Relaxed crystal structures

Zn(SCN)2 (I-4), relaxed in r2SCAN:
{"group": "I-4", "cell": {"a": 10.782, "c": 4.985}, "sites": [["Zn", "2a", 0, 0, 0], ["Zn", "2c", 0, 0.5, 0.25], ["C", "8g", 0.0657, 0.2699, 0.904], ["N", "8g", 0.0431, 0.3588, 0.0267], ["S", "8g", 0.1004, 0.1474, 0.7242]]}

ZnHf3P2N8 (R-3m), relaxed in r2SCAN:
{"group": "R-3m", "cell": {"a": 6.082, "c": 14.101}, "sites": [["Zn", "3b", 0, 0, 0.5], ["Hf", "9e", 0.5, 0, 0], ["P", "6c", 0, 0, 0.1216], ["N", "6c", 0, 0, 0.2434], ["N", "18h", 0.1523, 0.8477, 0.0839]]}

ZnB2S4 (Pc), relaxed in r2SCAN:
{"group": "Pn", "cell": {"a": 7.021, "b": 5.662, "c": 5.539, "beta": 90.21}, "sites": [["Zn", "2a", 0.623, 0.8327, 0.989], ["B", "2a", 0.1264, 0.8122, -0.011], ["B", "2a", 0.375, 0.3143, -0.0138], ["S", "2a", 0.1097, 0.7863, 0.3422], ["S", "2a", 0.4035, 0.321, 0.3391], ["S", "2a", 0.6441, 0.8551, 0.4038], ["S", "2a", 0.8446, 0.3618, 0.3709]]}

CuZnPS4 (I-4), relaxed in r2SCAN:
{"group": "I-4", "cell": {"a": 5.096, "c": 10.212}, "sites": [["Cu", "2a", 0, 0, 0], ["P", "2b", 0, 0, 0.5], ["Zn", "2c", 0, 0.5, 0.25], ["S", "8g", 0.2869, 0.2543, 0.1216]]}

CuZnSiB3S8 (P-4), relaxed in r2SCAN:
{"group": "P-4", "cell": {"a": 5.089, "c": 8.9}, "sites": [["Zn", "1a", 0, 0, 0], ["B", "1c", 0.5, 0.5, 0], ["B", "2g", 0, 0.5, 0.2404], ["Cu", "1d", 0.5, 0.5, 0.5], ["Si", "1b", 0, 0, 0.5], ["S", "4h", 0.2589, 0.3014, 0.1284], ["S", "4h", 0.7389, 0.785, 0.6423]]}

CdZnB4S8 (P-4), relaxed in r2SCAN:
{"group": "P-4", "cell": {"a": 5.231, "c": 8.42}, "sites": [["Zn", "1a", 0, 0, 0], ["B", "1c", 0.5, 0.5, 0], ["B", "2g", 0, 0.5, 0.2463], ["Cd", "1d", 0.5, 0.5, 0.5], ["B", "1b", 0, 0, 0.5], ["S", "4h", 0.2592, 0.3113, 0.1311], ["S", "4h", 0.7679, 0.819, 0.6405]]}

Zn2GaB3S8 (P-4), relaxed in r2SCAN:
{"group": "P-4", "cell": {"a": 5.037, "c": 9.321}, "sites": [["Ga", "1a", 0, 0, 0], ["Zn", "2g", 0, 0.5, 0.2673], ["B", "2g", 0, 0.5, 0.7314], ["B", "1d", 0.5, 0.5, 0.5], ["S", "4h", 0.2912, 0.2225, 0.1416], ["S", "4h", 0.2969, 0.7655, 0.394]]}

ZnTh3P2N8 (P-3), relaxed in r2SCAN:
{"group": "P-3", "cell": {"a": 5.395, "c": 6.869}, "sites": [["Zn", "1a", 0, 0, 0], ["Th", "1b", 0, 0, 0.5], ["Th", "2d", "1/3", "2/3", 0.1608], ["P", "2d", "1/3", "2/3", 0.7106], ["N", "2d", "1/3", "2/3", 0.4757], ["N", "6g", 0.1509, 0.3434, 0.7976]]}

ZnTh2HfP2N8 (P1), relaxed in r2SCAN:
{"group": "P1", "cell": {"a": 5.643, "b": 5.631, "c": 6.865, "alpha": 86.92, "beta": 90.79, "gamma": 119.45}, "sites": [["Hf", "1a", 0, 0, 0], ["Zn", "1a", 0.2659, 0.0205, 0.4971], ["Th", "1a", 0.3398, 0.6485, 0.1871], ["Th", "1a", 0.6929, 0.3576, 0.816], ["P", "1a", 0.3453, 0.6862, 0.7368], ["P", "1a", 0.6742, 0.318, 0.2656], ["N", "1a", 0.3139, 0.6831, 0.5033], ["N", "1a", 0.6674, 0.3311, 0.4986], ["N", "1a", 0.1455, 0.3918, 0.8517], ["N", "1a", 0.6456, 0.783, 0.8282], ["N", "1a", 0.2472, 0.9075, 0.8063], ["N", "1a", 0.87, 0.6128, 0.1513], ["N", "1a", 0.3451, 0.2029, 0.2038], ["N", "1a", 0.7551, 0.1075, 0.1691]]}

ZnTh2HfP2N8 (P1), relaxed in PBEsol:
{"group": "P1", "cell": {"a": 5.627, "b": 5.611, "c": 6.836, "alpha": 87.02, "beta": 91.43, "gamma": 119.54}, "sites": [["Hf", "1a", 0, 0, 0], ["Zn", "1a", 0.2713, 0.0205, 0.4927], ["Th", "1a", 0.343, 0.6512, 0.1818], ["Th", "1a", 0.6842, 0.3529, 0.8229], ["P", "1a", 0.3376, 0.6812, 0.7348], ["P", "1a", 0.6812, 0.3223, 0.2682], ["N", "1a", 0.3145, 0.6814, 0.4989], ["N", "1a", 0.6686, 0.3352, 0.5026], ["N", "1a", 0.1353, 0.3868, 0.8494], ["N", "1a", 0.6374, 0.7756, 0.8346], ["N", "1a", 0.2408, 0.9052, 0.8032], ["N", "1a", 0.8793, 0.617, 0.153], ["N", "1a", 0.353, 0.2087, 0.1968], ["N", "1a", 0.7613, 0.1093, 0.1715]]}

ZnTh2HfP2N8 (C2), relaxed in PBEsol:
{"group": "C2", "cell": {"a": 8.861, "b": 5.531, "c": 6.961, "beta": 93.23}, "sites": [["Hf", "2a", 0, 0, 0], ["Zn", "2b", 0, 0.9488, 0.5], ["Th", "4c", 0.3199, -0.0299, 0.2763], ["P", "4c", 0.1662, 0.5023, 0.234], ["N", "4c", 0.2834, 0.5363, 0.4237], ["N", "4c", 0.2695, 0.541, 0.0511], ["N", "4c", 0.0629, 0.2578, 0.231], ["N", "4c", 0.0463, 0.7368, 0.2409]]}

ZnTh2HfP2N8 (C2), relaxed in PBEsol:
{"group": "C2", "cell": {"a": 9.306, "b": 5.546, "c": 6.884, "beta": 99.59}, "sites": [["Hf", "2a", 0, 0, 0], ["Zn", "2b", 0, 0.1196, 0.5], ["Th", "4c", 0.3732, 0.0146, 0.2172], ["P", "4c", 0.2053, 0.4916, 0.2578], ["N", "4c", 0.1344, 0.4475, 0.4539], ["N", "4c", 0.3852, 0.4896, 0.2666], ["N", "4c", 0.1487, 0.2681, 0.1083], ["N", "4c", 0.1371, 0.7356, 0.1449]]}

ZnTh2TiP2N8 (C2), relaxed in PBEsol:
{"group": "C2", "cell": {"a": 9.144, "b": 5.396, "c": 6.881, "beta": 99.51}, "sites": [["Ti", "2a", 0, 0, 0], ["Zn", "2b", 0, 0.109, 0.5], ["Th", "4c", 0.3733, 0.0104, 0.2139], ["P", "4c", 0.2036, 0.4918, 0.2545], ["N", "4c", 0.1352, 0.4486, 0.4524], ["N", "4c", 0.3859, 0.4924, 0.2598], ["N", "4c", 0.1423, 0.2594, 0.1079], ["N", "4c", 0.1332, 0.7407, 0.1377]]}

ZnTh2TiP2N8 (C2), relaxed in r2SCAN:
{"group": "C2", "cell": {"a": 9.209, "b": 5.421, "c": 6.916, "beta": 99.67}, "sites": [["Ti", "2a", 0, 0, 0], ["Zn", "2b", 0, 0.101, 0.5], ["Th", "4c", 0.3717, 0.0103, 0.2167], ["P", "4c", 0.202, 0.4919, 0.2534], ["N", "4c", 0.1355, 0.4498, 0.4503], ["N", "4c", 0.3832, 0.4928, 0.2603], ["N", "4c", 0.1417, 0.2599, 0.1089], ["N", "4c", 0.1331, 0.7402, 0.1381]]}
